Relaxed structures from a DFT study of Al on Zn's site at the I1 stacking fault on (0001) in ZnO (P63mc)

They can include metastable forms and reference structures, such as a clean host or a free molecule. Learned potentials proposed many of the starting structures, and made any amorphous part.

A guest at one site (AlO108Zn107, charge +1), relaxed in r2SCAN:
216
Lattice="9.7068 -5.6042 0 0 11.2085 0 -1.6178 0.934 23.4646" pbc="T T T"
O 3.235 0.016 1.941
O 1.631 2.795 1.941
O 4.839 2.795 1.941
O 4.853 -2.798 1.958
O 8.092 -2.803 1.958
O 0.001 0.001 1.961
O 6.47 0.001 1.962
O 8.085 2.801 1.958
O 0.003 5.603 1.958
O 3.235 5.604 1.962
O 6.468 5.603 1.958
O 1.618 8.411 1.958
Zn 6.471 -3.735 2.601
Zn 1.62 -0.931 2.602
Zn 4.851 -0.931 2.602
Zn 8.09 -0.934 2.602
Zn 0.002 1.87 2.601
Zn 3.235 1.869 2.627
Zn 6.468 1.87 2.601
Zn 1.618 4.668 2.601
Zn 4.852 4.668 2.601
Zn 8.088 4.67 2.602
Zn 0 7.473 2.601
Zn 3.235 7.474 2.602
O 6.471 -3.736 4.571
O 1.621 -0.932 4.57
O 4.85 -0.932 4.57
O 8.089 -0.934 4.572
O 0.003 1.869 4.57
O 3.235 1.868 4.585
O 6.468 1.869 4.57
O 1.618 4.666 4.57
O 4.853 4.666 4.57
O 8.089 4.67 4.572
O 0 7.472 4.571
O 3.235 7.472 4.572
Zn 4.854 -2.802 5.211
Zn 8.089 -2.803 5.211
Zn 0 0 5.211
Zn 3.235 -0.003 5.222
Zn 6.471 0 5.21
Zn 1.615 2.803 5.221
Zn 4.856 2.803 5.222
Zn 8.088 2.801 5.211
Zn 0 5.604 5.211
Zn 3.235 5.603 5.211
Zn 6.47 5.604 5.21
Zn 1.617 8.407 5.211
O 4.853 -2.803 7.185
O 8.089 -2.804 7.185
O 3.235 -0.002 7.192
O 6.471 -0.001 7.184
O 1.617 2.801 7.192
O 4.853 2.801 7.192
O 8.088 2.8 7.185
O 0 5.602 7.185
O 3.235 5.602 7.185
O 6.47 5.603 7.184
O 1.617 8.405 7.185
O 0 11.207 7.185
Zn 4.855 -0.936 7.822
Zn 8.089 -0.936 7.818
Zn -0.002 1.866 7.822
Zn 3.235 1.867 7.825
Zn 6.472 1.865 7.822
Zn 1.618 4.67 7.822
Zn 4.853 4.671 7.822
Zn 8.088 4.669 7.818
Zn 0 7.471 7.818
Zn 3.235 7.471 7.818
Zn 6.471 7.471 7.818
Zn 1.616 10.272 7.822
O 4.854 -0.936 9.799
O 8.088 -0.936 9.797
O 0 1.866 9.799
O 3.235 1.866 9.802
O 6.471 1.866 9.799
O 1.618 4.668 9.799
O 4.854 4.669 9.8
O 8.089 4.668 9.796
O 0 7.47 9.797
O 3.235 7.47 9.796
O 6.471 7.47 9.797
O 1.617 10.272 9.8
Zn 8.089 -2.804 10.426
Zn 3.235 -0.003 10.427
Zn 6.471 -0.002 10.428
Zn 1.617 2.8 10.429
Zn 4.854 2.8 10.426
Zn 8.09 2.801 10.425
Zn -0.001 5.602 10.426
Zn 3.235 5.603 10.426
Zn 6.472 5.603 10.427
Zn 1.618 8.403 10.427
Zn 4.853 8.404 10.425
Zn -0.001 11.206 10.426
O 8.089 -2.804 12.414
O 3.235 -0.001 12.415
O 6.47 -0.001 12.416
O 1.617 2.8 12.418
O 4.853 2.8 12.415
O 8.089 2.801 12.413
O 0 5.602 12.414
O 3.235 5.602 12.414
O 6.472 5.603 12.416
O 1.618 8.403 12.416
O 4.853 8.404 12.413
O 0 11.207 12.415
Zn 8.09 -4.671 13.036
Zn 6.471 -1.871 13.033
Zn 1.618 0.931 13.035
Zn 4.852 0.933 13.037
Zn 8.09 0.933 13.033
Zn -0.001 3.735 13.036
Zn 3.236 3.735 13.035
Zn 6.471 3.734 13.033
Zn 1.617 6.535 13.036
Zn 4.852 6.536 13.033
Zn 0 9.339 13.033
Zn 3.236 9.339 13.033
O 8.091 -4.669 15.026
O 3.236 -1.866 15.02
O 6.473 -1.871 15.02
O 1.617 0.933 15.024
O 4.85 0.935 15.026
O 8.092 0.933 15.02
O -0.001 3.736 15.025
O 3.236 3.736 15.024
O 6.469 3.733 15.02
O 1.617 6.535 15.026
O 4.85 6.537 15.02
O -0.001 9.343 15.02
Zn 4.853 -2.803 15.631
Zn 8.088 -2.802 15.639
Zn 0.001 -0.001 15.639
Zn 3.234 -0.001 15.639
Zn 6.472 -0.001 15.626
Zn 1.618 2.802 15.626
Zn 4.853 2.803 15.639
Zn 8.089 2.802 15.631
Zn -0.001 5.603 15.639
Zn 3.236 5.603 15.639
Zn 6.47 5.603 15.627
Zn 1.617 8.407 15.627
O 4.853 -2.802 17.62
O 8.098 -2.796 17.637
O 0.009 0.006 17.636
O 3.225 0.006 17.636
O 6.47 0.001 17.614
O 1.618 2.802 17.624
O 4.844 2.808 17.636
O 8.089 2.802 17.62
O -0.001 5.593 17.636
O 3.236 5.593 17.636
O 6.472 5.605 17.614
O 1.618 8.406 17.614
Zn 6.468 -1.864 18.231
Zn 1.617 0.94 18.227
Zn 4.858 0.932 18.228
Zn 8.084 0.935 18.231
Zn 0.005 3.734 18.227
Zn 3.231 3.734 18.228
Zn 6.474 3.74 18.231
Zn 1.617 6.544 18.228
Zn 4.857 6.54 18.231
Zn 8.084 6.536 18.228
Zn 0.001 9.337 18.231
Zn 3.234 9.337 18.231
O 8.094 -4.666 20.212
O 6.492 -1.87 20.216
O 3.227 -1.847 20.216
O 4.848 0.938 20.211
O 8.102 0.918 20.216
O 6.449 3.733 20.216
O 1.617 6.533 20.212
O 4.839 6.523 20.216
O 0.007 9.362 20.216
O 1.617 1.106 20.275
O 0.147 3.652 20.275
O 3.087 3.652 20.275
Zn 4.853 -2.801 20.836
Zn 8.088 -2.811 20.847
Zn -0.009 0.006 20.848
Zn 3.244 0.005 20.848
Zn 6.469 0.002 20.846
Al 1.617 2.803 20.849
Zn 4.853 2.793 20.848
Zn 8.088 2.803 20.836
Zn 0.008 5.61 20.848
Zn 3.227 5.611 20.848
Zn 6.472 5.606 20.846
Zn 1.617 8.406 20.846
O 1.618 2.803 22.642
O 4.853 -2.801 22.808
O 8.1 -2.802 22.811
O 0.004 0.012 22.812
O 3.231 0.012 22.811
O 6.473 0 22.816
O 4.842 2.802 22.812
O 8.089 2.803 22.808
O 0.007 5.597 22.812
O 3.228 5.597 22.812
O 6.468 5.604 22.816
O 1.617 8.41 22.816
Zn 3.238 -1.865 23.454
Zn 6.471 -1.87 23.454
Zn 1.617 0.928 23.454
Zn 4.86 0.931 23.462
Zn -0.006 3.741 23.454
Zn 3.241 3.741 23.454
Zn 6.471 3.735 23.454
Zn -1.616 6.541 23.454
Zn 1.617 6.548 23.462
Zn 4.851 6.541 23.454
Zn 8.081 6.535 23.461
Zn -0.003 9.343 23.455

A guest at one site (AlO108Zn107, charge +1), relaxed in r2SCAN:
216
Lattice="9.7068 -5.6042 0 0 11.2085 0 -1.6178 0.934 23.4646" pbc="T T T"
O 0 0 1.782
O 6.471 0 1.95
O 3.235 5.604 1.95
O 4.851 -2.801 1.958
O 8.093 -2.813 1.953
O 3.224 0.001 1.953
O 1.613 2.791 1.953
O 4.855 2.803 1.958
O 8.096 2.811 1.953
O 0 5.602 1.958
O 6.482 5.606 1.953
O 1.611 8.415 1.953
Zn 6.464 -3.732 2.604
Zn 1.624 -0.938 2.596
Zn 4.853 -0.932 2.596
Zn 8.086 -0.935 2.596
Zn 0 1.875 2.596
Zn 3.243 1.872 2.604
Zn 6.473 1.867 2.596
Zn 1.62 4.669 2.597
Zn 4.853 4.673 2.596
Zn 8.083 4.666 2.596
Zn 0 7.464 2.604
Zn 3.233 7.471 2.596
O 1.604 -0.926 4.548
O 0 1.852 4.548
O 8.102 4.678 4.548
O 6.472 -3.737 4.568
O 4.85 -0.933 4.565
O 8.089 -0.938 4.565
O 3.234 1.867 4.568
O 6.474 1.87 4.565
O 1.617 4.666 4.565
O 4.856 4.672 4.565
O 0 7.474 4.568
O 3.232 7.474 4.565
Zn 4.852 -2.802 5.209
Zn 8.091 -2.804 5.208
Zn 0 0 5.233
Zn 3.233 -0.001 5.208
Zn 6.471 0 5.208
Zn 1.615 2.8 5.208
Zn 4.854 2.803 5.209
Zn 8.089 2.805 5.208
Zn 0 5.603 5.209
Zn 3.235 5.604 5.208
Zn 6.474 5.603 5.208
Zn 1.617 8.409 5.208
O 4.853 -2.803 7.179
O 8.091 -2.804 7.176
O -0.001 0 7.19
O 3.232 -0.002 7.177
O 6.471 0 7.178
O 1.614 2.8 7.177
O 4.853 2.802 7.179
O 8.089 2.805 7.177
O -0.001 5.604 7.179
O 3.235 5.604 7.178
O 6.474 5.602 7.176
O 1.617 8.41 7.177
Zn 6.471 -3.737 7.817
Zn 1.62 -0.936 7.828
Zn 4.853 -0.934 7.818
Zn 8.088 -0.935 7.818
Zn -0.001 1.87 7.828
Zn 3.235 1.867 7.817
Zn 6.471 1.868 7.817
Zn 1.617 4.669 7.818
Zn 4.853 4.67 7.818
Zn 8.086 4.669 7.828
Zn 0 7.473 7.817
Zn 3.234 7.472 7.818
O 6.471 -3.736 9.791
O 1.618 -0.934 9.798
O 4.853 -0.934 9.791
O 8.088 -0.935 9.791
O 0 1.868 9.798
O 3.235 1.868 9.791
O 6.471 1.868 9.791
O 1.618 4.669 9.791
O 4.854 4.671 9.791
O 8.088 4.67 9.798
O 0 7.472 9.791
O 3.234 7.472 9.791
Zn 4.853 -2.802 10.425
Zn 8.087 -2.802 10.429
Zn -0.001 0 10.432
Zn 3.237 0.001 10.43
Zn 6.471 0 10.426
Zn 1.619 2.803 10.429
Zn 4.853 2.802 10.426
Zn 8.089 2.8 10.429
Zn 0 5.604 10.426
Zn 3.235 5.604 10.426
Zn 6.47 5.605 10.429
Zn 1.617 8.405 10.43
O 4.852 -2.802 12.409
O 8.088 -2.803 12.412
O -0.001 0 12.415
O 3.235 0 12.412
O 6.471 0 12.41
O 1.618 2.802 12.411
O 4.853 2.802 12.409
O 8.089 2.801 12.412
O -0.001 5.603 12.409
O 3.235 5.604 12.41
O 6.471 5.605 12.412
O 1.617 8.406 12.412
Zn 8.088 -4.67 13.041
Zn 3.236 -1.869 13.039
Zn 6.47 -1.868 13.037
Zn 1.618 0.934 13.039
Zn 4.854 0.934 13.037
Zn 8.089 0.933 13.039
Zn 0 3.735 13.037
Zn 3.236 3.736 13.039
Zn 6.471 3.736 13.037
Zn 1.617 6.537 13.037
Zn 4.852 6.539 13.037
Zn -0.001 9.34 13.039
O 8.088 -4.67 15.024
O 3.236 -1.869 15.022
O 6.47 -1.869 15.02
O 1.617 0.934 15.021
O 4.853 0.934 15.02
O 8.089 0.934 15.022
O 0 3.735 15.02
O 3.235 3.735 15.022
O 6.471 3.736 15.02
O 1.617 6.538 15.02
O 4.853 6.539 15.02
O -0.001 9.34 15.021
Zn 4.854 -2.803 15.642
Zn 8.088 -2.801 15.64
Zn 0 -0.001 15.64
Zn 3.235 0 15.638
Zn 6.47 -0.001 15.638
Zn 1.616 2.801 15.642
Zn 4.854 2.802 15.638
Zn 8.088 2.803 15.642
Zn 0 5.603 15.638
Zn 3.236 5.605 15.638
Zn 6.47 5.603 15.64
Zn 1.617 8.406 15.638
O 4.856 -2.804 17.631
O 8.089 -2.801 17.629
O 0 -0.001 17.629
O 3.233 0.002 17.626
O 6.47 -0.004 17.626
O 1.615 2.801 17.631
O 4.857 2.803 17.626
O 8.089 2.805 17.631
O 0.001 5.601 17.626
O 3.238 5.607 17.626
O 6.47 5.604 17.629
O 1.614 8.407 17.626
Zn 8.089 -4.67 18.23
Zn 3.234 -1.868 18.232
Zn 6.472 -1.868 18.244
Zn 1.617 0.933 18.244
Zn 4.853 0.934 18.236
Zn 8.089 0.932 18.232
Zn -0.001 3.736 18.244
Zn 3.237 3.737 18.232
Zn 6.471 3.737 18.244
Zn 1.618 6.538 18.236
Zn 4.854 6.537 18.244
Zn 0 9.341 18.244
O 8.089 -4.671 20.229
O 3.236 -1.869 20.22
O 6.481 -1.874 20.242
O 1.608 0.928 20.242
O 4.853 0.934 20.226
O 8.089 0.934 20.22
O -0.01 3.73 20.242
O 3.235 3.736 20.22
O 6.471 3.747 20.242
O 1.618 6.538 20.226
O 4.863 6.532 20.242
O 0 9.351 20.241
Zn 4.849 -2.8 20.834
Zn 8.089 -2.808 20.832
Zn -0.005 0.002 20.832
Zn 3.239 -0.003 20.836
Zn 6.472 0.004 20.837
Zn 1.623 2.805 20.834
Zn 4.849 2.801 20.836
Zn 8.089 2.796 20.834
Zn -0.001 5.608 20.836
Zn 3.233 5.601 20.836
Zn 6.476 5.607 20.832
Zn 1.622 8.405 20.836
O 4.858 -2.805 22.818
O 3.214 0.003 22.822
O 6.479 -0.021 22.822
O 1.613 2.799 22.818
O 4.867 2.819 22.822
O 8.089 2.808 22.818
O -0.008 5.583 22.822
O 3.257 5.608 22.822
O 1.604 8.423 22.822
O 8.089 -2.973 22.88
O -0.148 0.085 22.88
O 6.619 5.689 22.88
Zn 4.853 0.934 23.442
Zn 1.618 6.538 23.442
Zn 3.237 -1.869 23.452
Zn 6.462 -1.873 23.454
Al -1.618 0.934 23.455
Zn 1.618 0.944 23.454
Zn 0.009 3.731 23.454
Zn 3.234 3.735 23.452
Zn 6.48 3.731 23.454
Zn -1.618 6.54 23.452
Zn 4.853 6.548 23.454
Zn -0.008 9.335 23.454
